Relaxed crystal structures

BeSiB2As4 (I-4), relaxed in r2SCAN:
{"group": "I-4", "cell": {"a": 5.082, "c": 10.026}, "sites": [["B", "2a", 0, 0, 0], ["Si", "2b", 0, 0, 0.5], ["B", "2c", 0, 0.5, 0.25], ["Be", "2d", 0, 0.5, 0.75], ["As", "8g", 0.2186, 0.2392, 0.1309]]}

BeSiAs2 (P-42c), relaxed in r2SCAN:
{"group": "P-42c", "cell": {"a": 5.334, "c": 10.652}, "sites": [["Be", "2e", 0, 0, 0], ["Si", "2f", 0.5, 0.5, 0], ["Be", "2d", 0, 0.5, 0.25], ["Si", "2b", 0.5, 0, 0.25], ["As", "8n", 0.2317, 0.2483, 0.1248]]}

BeSiAsP (Pmm2), relaxed in r2SCAN:
{"group": "Pmm2", "cell": {"a": 3.696, "b": 3.672, "c": 5.228}, "sites": [["Be", "1a", 0, 0, 0], ["Si", "1d", 0.5, 0.5, 0.5193], ["As", "1b", 0, 0.5, 0.2422], ["P", "1c", 0.5, 0, 0.7785]]}
